Relaxed point defects in Ag2TeO3 (P21/c)

Each is one defect in a periodic cell, named by the atoms that it adds and removes. Nearby atoms may have rearranged, and its site needn't be the most stable one. Unless it was free, the lattice is the bulk crystal's, which may come from another functional.

One interstitial Te atom (Ag32O48Te17, charge +4), loosely relaxed in r2SCAN:
97
Lattice="-9.5268 0 -6.9647 10.1233 0 -7.3198 0.2983 -10.4636 -7.1422" pbc="T T T"
Ag -0.525 -8.327 -17.483
Ag 2.065 -9.58 -17.193
Te 2.037 -6.228 -16.987
Ag -3.145 -9.531 -16.941
O -1.05 -6.216 -16.845
O 4.36 -10.219 -16.66
O -0.621 -10.295 -16.619
O -5.468 -10.143 -16.329
O 1.62 -7.739 -15.91
O -3.144 -7.628 -15.646
O 1.972 -4.94 -15.621
Ag 4.449 -7.922 -15.255
Ag -0.528 -4.393 -15.096
Ag -5.462 -7.75 -14.984
Ag -0.526 -7.456 -14.714
Ag 6.381 -6.122 -13.703
Te -7.972 -9.708 -13.462
O 8.516 -9.551 -13.451
Te 1.866 -9.411 -13.474
O 3.762 -9.25 -13.525
Ag 1.76 -5.96 -13.545
Ag 1.719 -2.749 -13.482
Te 6.568 -9.647 -13.408
O -1.208 -9.26 -13.424
Ag -3.108 -6.053 -13.377
Te -3.087 -9.418 -13.253
O -6.216 -9.068 -13.272
Te 9.08 -7.398 -13.053
O 4.176 -5.559 -13.048
O -0.754 -5.457 -13.027
O 4.302 -2.754 -12.906
O -0.538 -2.687 -12.868
O -5.37 -5.497 -12.732
O -8.721 -7.844 -12.494
O 6.417 -8.021 -12.436
O 1.628 -7.933 -12.306
O -3.281 -8.031 -11.983
O 1.816 -0.207 -12.041
O 7.298 -4.105 -11.776
Te 4.138 -4.221 -11.715
Te -0.79 -4.144 -11.668
Ag 4.177 -7.863 -11.594
Ag -0.642 -7.789 -11.605
O 2.26 -4.143 -11.587
O -2.678 -3.969 -11.59
Ag 4.248 -0.84 -11.583
Te -5.572 -4.111 -11.461
Ag -0.687 -0.836 -11.529
Ag -5.648 -7.863 -11.408
Ag 6.37 -2.586 -10.177
Ag 1.75 -9.597 -10.088
O -1.349 -6.242 -10.001
Ag -3.454 -9.8 -9.918
O 3.505 -6.471 -9.869
Te 1.624 -6.25 -9.852
Ag -3.333 -2.598 -9.857
Ag 1.545 -2.633 -9.92
Te 6.569 -6.148 -9.846
Te -3.206 -6.245 -9.7
O -6.2 -6.487 -9.642
Ag -8.13 -2.614 -9.565
O 9.224 -2.495 -9.6
O -1.012 -10.157 -9.441
O 4.068 -2.572 -9.359
O -0.699 -2.531 -9.205
O -5.844 -2.454 -8.996
O 1.305 -7.774 -8.709
O -3.152 -7.796 -8.579
O 1.59 -4.958 -8.488
O 6.484 -4.82 -8.529
Ag -0.876 -8.053 -8.389
Te 8.852 -1.099 -8.358
O -3.2 -4.992 -8.274
O 6.989 -1.353 -8.261
Te 3.95 -1.099 -8.18
Te -0.974 -1.066 -8.057
O 2.067 -1.119 -8.067
Ag -0.769 -4.46 -7.952
Ag 4.063 -4.493 -7.971
O -2.867 -1.235 -8.031
Ag -5.726 -4.469 -7.821
Te -5.671 -0.983 -7.841
O -7.564 -0.926 -7.419
Ag 6.308 -2.774 -6.583
Ag 2.004 -6.033 -6.451
Ag 1.526 -2.616 -6.304
Ag -3.452 -2.651 -6.225
O -0.613 -5.418 -5.813
O 4.034 -2.692 -5.737
O -0.757 -2.659 -5.618
O 1.52 -0.25 -4.958
O -3.368 -0.388 -4.893
O 6.2 -0.299 -4.775
O 2.071 -4.127 -4.412
Te -0.949 -4.038 -4.386
Ag -0.889 -0.571 -4.427
Ag 3.819 -0.785 -4.347

One interstitial Te atom (Ag32O48Te17, charge +3, atomic moments summing to 0.9 μB), loosely relaxed in r2SCAN:
97
Lattice="-9.5268 0 -6.9647 10.1233 0 -7.3198 0.2983 -10.4636 -7.1422" pbc="T T T"
Ag -0.498 -8.27 -17.416
Ag 2.069 -9.546 -17.224
Ag -3.131 -9.504 -16.952
Te 2.05 -6.212 -16.988
O -0.679 -10.319 -16.665
O 4.351 -10.215 -16.69
O -1.022 -6.132 -16.715
O -5.461 -10.102 -16.32
O 1.667 -7.725 -15.894
O -3.127 -7.599 -15.623
O 2.027 -4.923 -15.622
Ag 4.453 -7.909 -15.249
Ag -5.441 -7.721 -15.007
Ag -0.502 -4.348 -15.037
Ag -0.526 -7.439 -14.675
Ag 6.427 -6.142 -13.702
O 3.727 -9.286 -13.575
Ag 1.783 -5.947 -13.556
Te -7.974 -9.649 -13.468
Te 1.835 -9.417 -13.518
Ag 1.761 -2.722 -13.491
Te 6.584 -9.674 -13.385
O 8.517 -9.614 -13.381
O -1.201 -9.256 -13.424
Ag -3.124 -6.033 -13.373
Te -3.082 -9.423 -13.259
O -6.204 -9.053 -13.298
Te 9.1 -7.424 -13.032
O 4.198 -5.568 -13.044
O -0.753 -5.504 -12.993
O -0.498 -2.75 -12.871
O 4.327 -2.76 -12.915
O -5.384 -5.489 -12.721
O -8.655 -7.861 -12.493
O 6.388 -8.044 -12.436
O 1.624 -7.938 -12.346
O 1.804 -0.175 -12.064
O -3.288 -8.03 -12.002
O 7.321 -4.124 -11.76
Te 4.153 -4.227 -11.72
Ag 4.165 -7.893 -11.625
Ag -0.637 -7.843 -11.559
Te -0.775 -4.181 -11.646
O 2.271 -4.136 -11.617
O -2.657 -3.97 -11.577
Ag 4.212 -0.85 -11.601
Te -5.588 -4.094 -11.462
Ag -0.668 -0.935 -11.499
Ag -5.655 -7.854 -11.433
Ag 6.379 -2.576 -10.175
Ag 1.738 -9.636 -10.13
O -1.374 -6.292 -9.969
Ag -3.456 -9.811 -9.926
O 3.553 -6.422 -9.929
Te 1.664 -6.272 -9.897
Ag 1.534 -2.64 -9.93
Te 6.6 -6.118 -9.825
Ag -3.34 -2.641 -9.81
O -6.19 -6.466 -9.686
Te -3.246 -6.25 -9.731
O 9.227 -2.474 -9.569
Ag -8.135 -2.592 -9.53
O -1.057 -10.159 -9.391
O 4.043 -2.558 -9.387
O -0.7 -2.546 -9.184
O -5.822 -2.42 -9.016
O 1.406 -7.794 -8.768
O -3.306 -7.79 -8.627
O 1.592 -4.973 -8.54
O 6.411 -4.78 -8.532
Ag -0.864 -8.031 -8.374
O -3.234 -4.995 -8.302
Te 8.839 -1.097 -8.312
O 6.978 -1.387 -8.224
Te 3.938 -1.086 -8.206
Te -0.978 -1.058 -8.069
O 2.056 -1.11 -8.084
Ag 4.018 -4.488 -7.978
O -2.866 -1.253 -7.995
Ag -0.796 -4.488 -7.939
Ag -5.672 -4.457 -7.823
Te -5.678 -0.954 -7.844
O -7.566 -0.919 -7.449
Ag 1.978 -5.994 -6.482
Ag 6.293 -2.795 -6.55
Ag 1.508 -2.626 -6.33
Ag -3.432 -2.673 -6.209
O -0.582 -5.42 -5.786
O 3.989 -2.69 -5.758
O -0.749 -2.671 -5.61
O 1.475 -0.26 -5.003
O -3.346 -0.388 -4.894
O 6.139 -0.325 -4.756
Te -0.921 -4.054 -4.374
O 2.057 -4.118 -4.389
Ag 3.768 -0.751 -4.364
Ag -0.895 -0.582 -4.384

O in place of one Ag atom (Ag31O49Te16, charge +1), loosely relaxed in r2SCAN:
96
Lattice="-9.5268 0 -6.9647 10.1233 0 -7.3198 0.2983 -10.4636 -7.1422" pbc="T T T"
O 1.848 -8.244 -18.916
Ag 1.908 -9.779 -17.006
Ag -2.975 -9.716 -16.944
O -1.075 -6.373 -16.912
Te 1.979 -6.238 -16.925
O -0.565 -10.347 -16.569
O 4.439 -10.165 -16.621
O -5.427 -10.14 -16.469
O -3.164 -7.728 -15.657
O 1.732 -7.676 -15.72
O 1.936 -4.891 -15.6
Ag -0.545 -7.944 -15.156
Ag 4.39 -7.879 -15.179
Ag -0.526 -4.48 -15.092
Ag -5.465 -7.85 -14.954
O 8.654 -9.409 -13.587
Ag 6.406 -6.022 -13.586
Ag 1.74 -2.634 -13.568
Ag 1.711 -5.986 -13.52
Te 6.779 -9.507 -13.423
O -1.24 -9.35 -13.413
O 3.719 -9.223 -13.398
Ag -3.14 -6.016 -13.408
Te 1.838 -9.355 -13.296
Te -3.125 -9.435 -13.242
O -6.132 -9.191 -13.156
O 4.135 -5.542 -13.09
Te -8.015 -9.413 -13.044
O -0.703 -5.559 -12.983
O -5.528 -5.521 -12.951
O -0.55 -2.758 -12.864
O 4.267 -2.741 -12.919
O 6.655 -8.01 -12.265
O 1.82 -0.498 -12.149
O -3.238 -7.971 -12.048
O 1.623 -7.923 -12.028
Ag 9.121 -7.682 -11.832
Te -0.735 -4.207 -11.665
Te 4.106 -4.211 -11.743
O 7.128 -4.036 -11.682
Ag -0.734 -7.839 -11.582
Te -5.677 -4.236 -11.585
O 2.226 -4.118 -11.608
Ag 4.232 -0.779 -11.572
Ag 4.387 -7.97 -11.516
O -2.618 -4.067 -11.534
Ag -0.621 -0.859 -11.495
Ag -5.587 -7.757 -11.374
Te 1.683 -6.423 -9.968
Ag 6.445 -2.614 -10.001
Ag -3.347 -2.501 -9.969
Ag 1.559 -2.41 -10.048
Ag 1.548 -9.828 -9.89
O 3.549 -6.456 -9.941
Te 6.571 -6.255 -9.863
Ag -3.313 -9.666 -9.794
O -1.326 -6.383 -9.804
Te -3.202 -6.202 -9.675
O -6.246 -6.391 -9.632
O 9.119 -2.534 -9.47
O -0.906 -10.194 -9.431
O 4.067 -2.505 -9.322
O -0.609 -2.68 -9.083
O -5.582 -2.489 -9.114
O 1.451 -7.733 -8.677
O 1.776 -4.679 -8.616
O -3.409 -7.643 -8.474
O 6.493 -4.914 -8.541
O -3.113 -4.831 -8.335
Te 8.905 -1.079 -8.281
O 7.016 -1.229 -8.175
Te 3.991 -1.02 -8.141
Ag -0.831 -7.968 -7.993
Ag 4.143 -4.428 -8.003
O -2.799 -1.293 -7.987
O -7.716 -1.112 -7.967
Te -0.919 -1.122 -8.006
Te -5.829 -0.999 -7.982
O 2.1 -0.992 -8.036
Ag -1.007 -4.519 -7.886
Ag -5.73 -4.444 -7.865
O 1.006 -4.751 -7.495
Ag 6.344 -2.672 -6.462
Ag -3.551 -2.586 -6.202
Ag 1.488 -2.489 -6.213
O -1.318 -5.546 -5.975
O -0.907 -2.751 -5.684
O 4.066 -2.717 -5.742
O 6.442 -0.358 -4.934
O 1.489 -0.287 -4.897
O -3.471 -0.312 -4.78
Te -1.132 -4.257 -4.577
O 1.983 -4.068 -4.46
Ag -1.006 -0.795 -4.375
Ag 3.954 -0.79 -4.417
Ag 1.3 -2.635 -2.794

O in place of one Ag atom (Ag31O49Te16, charge -1), loosely relaxed in r2SCAN:
96
Lattice="-9.5268 0 -6.9647 10.1233 0 -7.3198 0.2983 -10.4636 -7.1422" pbc="T T T"
Ag -0.328 -7.857 -18.644
Ag 1.775 -9.577 -17.225
Ag -2.992 -9.752 -16.958
O -1.01 -6.525 -16.901
Te 1.998 -6.21 -16.922
O 4.715 -10.133 -16.628
O -5.508 -10.158 -16.478
O -0.506 -10.232 -16.398
O 1.812 -7.753 -15.833
O -3.119 -7.799 -15.613
O 1.907 -4.958 -15.517
Ag 4.3 -7.943 -15.155
Ag -5.416 -7.884 -15.042
Ag -0.462 -7.908 -15.035
Ag -0.509 -4.556 -15.009
O 3.616 -9.597 -13.576
Ag 6.643 -5.977 -13.598
O 8.643 -9.21 -13.524
Ag 1.784 -6.138 -13.52
Ag 1.754 -2.607 -13.487
Te 6.768 -9.453 -13.416
O -6.153 -9.37 -13.389
Ag -3.219 -5.977 -13.39
Te 1.732 -9.573 -13.312
Te -8.036 -9.426 -13.265
Te -3.126 -9.406 -13.215
O -1.248 -9.171 -13.231
O 4.245 -5.467 -13.091
O -0.727 -5.611 -12.904
O -5.663 -5.494 -12.922
O -0.552 -2.796 -12.783
O 4.345 -2.673 -12.809
O 6.449 -7.998 -12.262
O 1.825 -7.978 -12.181
O -3.459 -7.95 -12.059
O -8.136 -7.948 -12.091
O 1.714 -0.28 -12.086
Ag 4.187 -7.823 -11.777
Te 4.155 -4.197 -11.704
O 2.262 -4.092 -11.66
O 7.151 -4.368 -11.553
Te -0.763 -4.257 -11.598
Te -5.727 -4.143 -11.598
Ag 4.196 -0.653 -11.589
Ag -5.713 -7.775 -11.499
Ag -0.596 -7.838 -11.454
O -2.648 -4.113 -11.512
Ag -0.648 -0.829 -11.377
Ag 6.592 -2.757 -9.957
Ag 1.523 -2.67 -9.971
Ag 1.576 -9.524 -9.866
O 3.575 -6.386 -9.88
Te 6.628 -6.35 -9.859
Ag -3.346 -2.626 -9.885
Ag -3.074 -9.538 -9.809
O -1.407 -6.428 -9.773
Te 1.697 -6.231 -9.79
O -6.244 -6.342 -9.658
Te -3.3 -6.238 -9.669
O -0.819 -10.23 -9.355
O 9.118 -2.568 -9.355
O 4.3 -2.472 -9.37
O -5.689 -2.494 -9.211
O -0.668 -2.541 -9.114
O 1.476 -7.639 -8.534
O 6.605 -4.994 -8.546
O 1.652 -4.841 -8.527
O 2.199 -0.931 -8.52
O -3.512 -7.637 -8.41
O -3.308 -4.861 -8.392
Te 8.926 -1.092 -8.198
Te 4.17 -1.001 -8.198
O -2.929 -1.215 -8.105
O 7.034 -1.214 -8.113
Ag 4.122 -4.459 -8.049
Te -5.871 -1.037 -8.018
Ag -0.843 -7.786 -7.922
Ag -0.816 -4.539 -7.908
O -7.766 -1.182 -7.929
Te -1.018 -1.108 -7.937
Ag -5.758 -4.391 -7.844
O 1.508 -1.191 -7.258
Ag 1.43 -5.855 -6.368
Ag 6.368 -2.641 -6.384
Ag -3.579 -2.583 -6.189
O -1.015 -5.609 -5.823
O 4.105 -2.681 -5.786
O -1.272 -2.793 -5.691
O 6.508 -0.326 -4.952
O -3.448 -0.274 -4.74
O 1.317 -0.237 -4.666
Te -1.103 -4.247 -4.517
O 1.927 -4.102 -4.482
Ag 3.875 -0.749 -4.465
Ag -1.032 -0.861 -4.341
Ag 1.249 -2.513 -2.951

O in place of one Ag atom (Ag31O49Te16, charge -3), relaxed in r2SCAN:
96
Lattice="-9.5268 0 -6.9647 10.1233 0 -7.3198 0.2983 -10.4636 -7.1422" pbc="T T T"
O 1.889 -8.209 -18.958
Ag 1.863 -9.817 -17.109
Te 1.934 -6.188 -17.091
O -1.097 -6.254 -17.043
Ag -2.846 -9.554 -16.937
O -0.539 -10.264 -16.507
O 4.305 -9.922 -16.467
O -5.089 -10.351 -16.344
O 1.68 -7.634 -15.901
O 1.839 -4.863 -15.745
O -3.009 -7.594 -15.605
Ag -0.538 -7.783 -15.169
Ag -5.32 -8.132 -15.05
Ag 4.341 -7.709 -15.141
Ag -0.511 -4.384 -15.032
Ag 1.675 -6.061 -13.706
Ag 1.658 -2.565 -13.685
Te 1.83 -9.435 -13.61
O 8.575 -9.358 -13.526
O 3.72 -9.32 -13.499
Ag 6.6 -5.907 -13.533
Te 6.693 -9.454 -13.388
O -1.187 -9.251 -13.396
Ag -3.182 -5.87 -13.409
Te -3.073 -9.361 -13.3
Ag -3.134 -2.627 -13.229
Te -8.004 -9.339 -13.133
O -6.105 -9.281 -13.083
O -0.758 -5.557 -12.964
O 4.264 -5.686 -12.886
O 4.334 -2.87 -12.821
O -5.434 -5.362 -12.706
O -0.596 -2.779 -12.727
O 1.556 -7.992 -12.442
O 6.521 -7.959 -12.251
O 1.711 -0.452 -12.259
O 2.03 -4.202 -12.157
O -3.274 -7.915 -12.115
Ag 9.126 -7.609 -11.915
Te 3.85 -4.295 -11.665
Ag 4.171 -0.715 -11.658
Te -0.704 -4.289 -11.576
O 7.136 -3.945 -11.566
Ag 4.13 -7.959 -11.512
Ag -0.674 -0.815 -11.466
Ag -0.589 -7.898 -11.445
Ag -5.549 -7.784 -11.369
Te -5.605 -4.054 -11.367
O -2.595 -4.129 -11.412
Ag 1.779 -9.952 -10.355
Ag 1.536 -2.468 -10.163
Ag -3.493 -9.689 -9.871
Ag 6.435 -2.581 -9.859
O 3.627 -6.586 -9.751
O -1.369 -6.458 -9.793
Te 6.554 -6.117 -9.837
O -6.299 -6.324 -9.746
Te -3.233 -6.283 -9.651
O 4.129 -2.176 -9.706
Ag -3.251 -2.767 -9.628
Te 1.691 -6.583 -9.5
O -1.153 -10.048 -9.372
O 9.107 -2.361 -9.404
O 1.992 -4.565 -9.286
O -0.703 -2.596 -9.088
O 1.957 -8.471 -8.894
O -5.546 -2.659 -8.887
O -3.459 -7.738 -8.454
O 6.62 -4.792 -8.515
O -3.311 -4.943 -8.341
Te 3.986 -1.003 -8.246
Te 8.862 -0.898 -8.224
O 2.104 -1.128 -8.107
O 7.009 -1.2 -7.994
Te -0.902 -1.089 -7.977
O -2.782 -1.203 -7.869
O -7.645 -1.098 -7.932
Ag -0.823 -7.744 -7.761
Ag -0.272 -4.516 -7.807
Te -5.753 -1.119 -7.836
O 1.044 -6.424 -7.7
Ag -5.808 -4.656 -7.684
Ag 3.113 -4.703 -7.518
Ag 1.465 -2.653 -6.323
Ag -3.548 -2.586 -6.111
O -1.205 -5.417 -5.775
O -0.911 -2.616 -5.582
O 4.131 -2.578 -5.564
O 1.361 -0.377 -5.206
O 6.389 -0.281 -4.875
O -3.475 -0.249 -4.846
Te -1.112 -4.116 -4.438
O 2.035 -3.915 -4.372
Ag 3.916 -0.631 -4.353
Ag -1.027 -0.63 -4.28
Ag 1.284 -2.511 -2.729

O in place of one Ag atom (Ag31O49Te16, charge -2, atomic moments summing to 1 μB), loosely relaxed in r2SCAN:
96
Lattice="-9.5268 0 -6.9647 10.1233 0 -7.3198 0.2983 -10.4636 -7.1422" pbc="T T T"
O 1.897 -8.224 -18.993
Ag 1.861 -9.841 -17.122
O -1.049 -6.297 -17.137
Te 1.94 -6.234 -17.079
Ag -2.823 -9.581 -16.856
O -0.502 -10.343 -16.511
O -5.129 -10.35 -16.361
O 4.313 -9.943 -16.448
O 1.676 -7.672 -15.886
O 1.85 -4.89 -15.746
O -2.989 -7.539 -15.615
Ag -5.243 -8.069 -15.287
Ag -0.531 -7.817 -15.233
Ag 4.396 -7.755 -15.137
Ag -0.45 -4.375 -15.029
Ag 1.705 -5.969 -13.65
Te 1.85 -9.358 -13.563
Ag 6.661 -6.123 -13.628
Ag 1.688 -2.599 -13.612
O 3.74 -9.316 -13.451
Ag -3.168 -5.814 -13.452
O 8.573 -9.454 -13.392
O -1.212 -9.208 -13.437
Te 6.687 -9.524 -13.304
Te -3.1 -9.334 -13.329
Ag -3.154 -2.65 -13.26
Te -7.961 -9.393 -13.129
O -6.073 -9.271 -13.141
O -0.763 -5.538 -12.956
O 4.249 -5.713 -12.905
O 4.331 -2.903 -12.934
O -5.402 -5.366 -12.749
O -0.569 -2.773 -12.721
O 1.614 -7.929 -12.368
O 6.472 -7.989 -12.219
O -3.295 -7.885 -12.15
Ag 9.193 -7.447 -12.211
O 1.816 -0.484 -12.224
O 2.108 -4.166 -11.944
Te 3.972 -4.293 -11.688
Ag 4.224 -0.741 -11.668
O -3.187 -0.321 -11.738
Ag -0.633 -7.841 -11.556
Te -0.743 -4.278 -11.56
O 7.141 -3.895 -11.556
Ag 4.131 -7.85 -11.465
Te -5.602 -4.072 -11.396
O -2.625 -4.074 -11.42
Ag -0.704 -0.927 -11.389
Ag -5.562 -7.858 -11.349
Ag 1.796 -9.994 -10.256
Ag 1.503 -2.465 -10.159
Ag -3.479 -9.785 -9.883
O -1.422 -6.394 -9.933
Te 6.627 -6.087 -9.891
Ag 6.389 -2.536 -9.854
O 3.462 -6.304 -9.814
O -6.294 -6.376 -9.728
Te -3.286 -6.294 -9.732
O 4.041 -2.219 -9.695
Te 1.579 -6.601 -9.541
Ag -3.203 -2.817 -9.516
O 9.133 -2.352 -9.435
O -1.093 -10.027 -9.265
O 1.611 -4.577 -9.072
O 2.078 -8.37 -8.88
O -5.541 -2.665 -8.931
O -0.691 -2.667 -8.865
O -3.413 -7.802 -8.585
O 6.73 -4.753 -8.579
O -3.362 -5.037 -8.334
Te 3.96 -1.026 -8.239
Te 8.886 -0.953 -8.185
O 2.077 -1.121 -8.075
O 7.023 -1.228 -7.991
Ag -1.05 -7.883 -7.863
O -7.649 -1.134 -7.948
Te -5.753 -1.141 -7.858
Te -0.884 -1.071 -7.89
O -2.769 -1.147 -7.837
O 0.777 -6.568 -7.737
Ag -5.803 -4.69 -7.721
Ag -0.087 -4.582 -7.714
Ag 3.099 -4.727 -7.542
Ag 1.506 -2.555 -6.239
Ag -3.542 -2.521 -6.097
O -1.205 -5.24 -5.882
O 4.107 -2.591 -5.585
O -0.901 -2.49 -5.51
O 1.331 -0.303 -5.169
O -3.457 -0.224 -4.868
Te -1.11 -4.025 -4.439
O 2.034 -3.956 -4.406
Ag 3.874 -0.616 -4.389
Ag -1.016 -0.482 -4.235
Ag 1.315 -2.567 -2.73

O in place of one Te atom (Ag32O49Te15, charge +2, atomic moments summing to 1.9 μB), loosely relaxed in r2SCAN:
96
Lattice="-9.5268 0 -6.9647 10.1233 0 -7.3198 0.2983 -10.4636 -7.1422" pbc="T T T"
Ag -0.423 -7.848 -18.533
Ag 1.7 -9.816 -17
Te 2.02 -6.442 -17.038
Ag -3.083 -9.686 -16.896
O 4.144 -10.162 -16.746
O -1.079 -6.55 -16.723
O -5.556 -10.182 -16.562
O -0.634 -10.189 -16.527
O 2.248 -5.043 -15.815
O 1.83 -7.792 -15.738
O -3.407 -7.703 -15.638
Ag 4.353 -8.012 -15.284
Ag -0.516 -4.31 -15.086
Ag -0.616 -7.847 -14.858
O 3.617 -9.553 -13.603
Ag 1.762 -5.905 -13.649
Ag 1.755 -2.7 -13.591
O -5.462 -9.146 -13.511
Ag 6.731 -5.999 -13.479
Te 6.75 -9.405 -13.358
O 8.637 -9.166 -13.351
Ag -3.118 -6.017 -13.355
Te -3.193 -9.381 -13.274
Te 1.746 -9.444 -13.332
O -5.695 -5.536 -13.058
O -0.621 -5.457 -13.105
O 4.192 -5.424 -13.117
O -1.234 -9.152 -13.04
O 4.256 -2.636 -12.859
O -8.147 -9.531 -12.796
O -0.448 -2.665 -12.734
O 1.851 -7.906 -12.237
O 6.435 -7.933 -12.179
O -7.96 -8.351 -12.11
O -3.579 -7.929 -12.064
O 1.767 -0.143 -12.122
Ag -5.824 -7.973 -11.884
Ag 4.178 -7.697 -11.949
Te -5.689 -4.274 -11.654
Te -0.738 -4.213 -11.687
O -2.623 -4.079 -11.659
Te 4.138 -4.147 -11.724
O 7.192 -4.045 -11.656
Ag 4.057 -0.69 -11.66
O 2.247 -4.107 -11.597
Ag -0.655 -0.752 -11.478
Ag -0.821 -7.88 -11.321
O -6.271 -6.807 -10.116
Ag 1.586 -9.642 -9.891
Ag -3.303 -2.717 -9.87
Ag 1.529 -2.666 -9.926
Ag -3.281 -9.86 -9.808
O 3.553 -6.38 -9.817
Te 1.647 -6.254 -9.794
Te 6.569 -6.239 -9.811
Ag 6.63 -2.592 -9.758
O -1.318 -6.493 -9.651
Te -3.223 -6.347 -9.612
O 4.312 -2.463 -9.428
O -0.745 -10.029 -9.309
O 9.1 -2.356 -9.32
O -0.775 -2.555 -9.224
O -5.544 -2.511 -9.194
O -3.496 -7.852 -8.518
O 1.586 -7.661 -8.49
O 1.526 -4.868 -8.537
O 6.549 -4.922 -8.47
O -3.263 -5.028 -8.263
Ag 3.893 -7.846 -8.226
Te 3.964 -1.009 -8.242
Ag 4.028 -4.35 -8.087
O 2.097 -1.31 -8.135
Te -0.998 -1.089 -8.059
Te -5.895 -1.031 -8.056
Te 9.067 -0.871 -8.125
O -7.764 -1.297 -8.047
O -2.874 -1.238 -7.998
O 7.175 -0.922 -7.952
Ag -0.844 -4.511 -7.853
Ag -0.699 -7.854 -7.774
Ag -5.63 -4.363 -7.814
Ag 1.374 -6.008 -6.4
Ag 6.384 -2.483 -6.41
Ag 1.425 -2.507 -6.264
Ag -3.514 -2.562 -6.156
O 4.074 -2.751 -5.78
O -0.925 -5.544 -5.692
O -0.871 -2.704 -5.62
O 6.43 -0.266 -4.87
O -3.663 -0.272 -4.82
O 1.357 -0.264 -4.81
O 1.947 -4.147 -4.579
Ag 3.907 -0.777 -4.524
Te -1.047 -4.148 -4.423
Ag -1.12 -0.722 -4.28
Ag 1.302 -2.774 -2.809

O in place of one Te atom (Ag32O49Te15, charge +1, atomic moments summing to 0.9 μB), loosely relaxed in r2SCAN:
96
Lattice="-9.5268 0 -6.9647 10.1233 0 -7.3198 0.2983 -10.4636 -7.1422" pbc="T T T"
Ag -0.419 -7.832 -18.59
Ag 1.735 -9.804 -17.043
Te 1.997 -6.407 -17.037
Ag -3.089 -9.667 -16.883
O -1.039 -6.432 -16.841
O 4.167 -10.158 -16.726
O -0.589 -10.188 -16.562
O -5.561 -10.161 -16.483
O 1.752 -7.768 -15.76
O 2.174 -5.007 -15.806
O -3.249 -7.662 -15.641
Ag 4.382 -7.959 -15.259
Ag -0.48 -4.387 -15.073
Ag -0.596 -7.806 -14.935
O 3.637 -9.443 -13.585
Ag 1.747 -5.89 -13.631
Ag 1.733 -2.701 -13.605
Ag 6.692 -6.022 -13.507
Te 1.757 -9.405 -13.361
Te 6.71 -9.437 -13.354
O -5.408 -9.213 -13.368
Ag -3.128 -6.036 -13.393
Te -3.174 -9.363 -13.254
O 8.601 -9.232 -13.34
O -1.21 -9.116 -13.125
O 4.171 -5.422 -13.113
O -5.631 -5.554 -13.025
O -0.653 -5.483 -13.044
O 4.337 -2.624 -12.851
O -8.147 -9.507 -12.815
O -0.516 -2.679 -12.749
O 1.769 -7.876 -12.253
O 6.408 -7.946 -12.214
O 1.749 -0.125 -12.175
O -7.975 -8.33 -12.095
O -3.506 -7.95 -11.993
Ag -5.794 -7.988 -11.764
Ag 4.153 -7.724 -11.769
Te -0.762 -4.204 -11.658
Te 4.126 -4.135 -11.737
O 2.236 -4.008 -11.66
O 7.176 -4.035 -11.689
Te -5.677 -4.281 -11.635
O -2.649 -4.089 -11.617
Ag 4.113 -0.703 -11.621
Ag -0.685 -0.761 -11.496
Ag -0.7 -7.858 -11.368
O -6.274 -6.76 -10.022
Ag 1.559 -9.612 -9.897
Te 6.592 -6.212 -9.851
Ag -3.302 -2.703 -9.858
Ag 1.535 -2.67 -9.902
Ag -3.285 -9.853 -9.829
O 3.545 -6.465 -9.76
Ag 6.607 -2.592 -9.827
O -1.318 -6.453 -9.699
Te 1.648 -6.267 -9.742
Te -3.217 -6.341 -9.639
O 4.277 -2.465 -9.393
O -0.794 -10.089 -9.331
O 9.139 -2.42 -9.313
O -5.564 -2.494 -9.211
O -0.752 -2.548 -9.188
O -3.444 -7.853 -8.537
O 1.455 -7.67 -8.483
O 1.581 -4.875 -8.484
O 6.563 -4.883 -8.518
O -3.279 -5.032 -8.279
Te 3.956 -1.005 -8.219
Ag 3.94 -7.957 -8.142
Ag 4.071 -4.397 -8.084
O 2.089 -1.276 -8.107
Te -0.985 -1.051 -8.068
Te 9.031 -0.926 -8.145
O -7.778 -1.312 -8.033
O -2.867 -1.185 -8.041
Te -5.908 -1.055 -8.024
O 7.14 -1.027 -8
Ag -5.656 -4.416 -7.864
Ag -0.785 -7.895 -7.788
Ag -0.837 -4.504 -7.848
Ag 1.419 -6.078 -6.382
Ag 6.348 -2.535 -6.416
Ag -3.495 -2.556 -6.224
Ag 1.432 -2.478 -6.214
O 4.045 -2.75 -5.759
O -0.951 -5.546 -5.72
O -0.881 -2.715 -5.669
O 6.346 -0.284 -4.862
O -3.545 -0.295 -4.842
O 1.384 -0.23 -4.839
O 1.955 -4.199 -4.582
Te -1.063 -4.15 -4.453
Ag 3.854 -0.774 -4.471
Ag -1.079 -0.716 -4.319
Ag 1.296 -2.737 -2.867
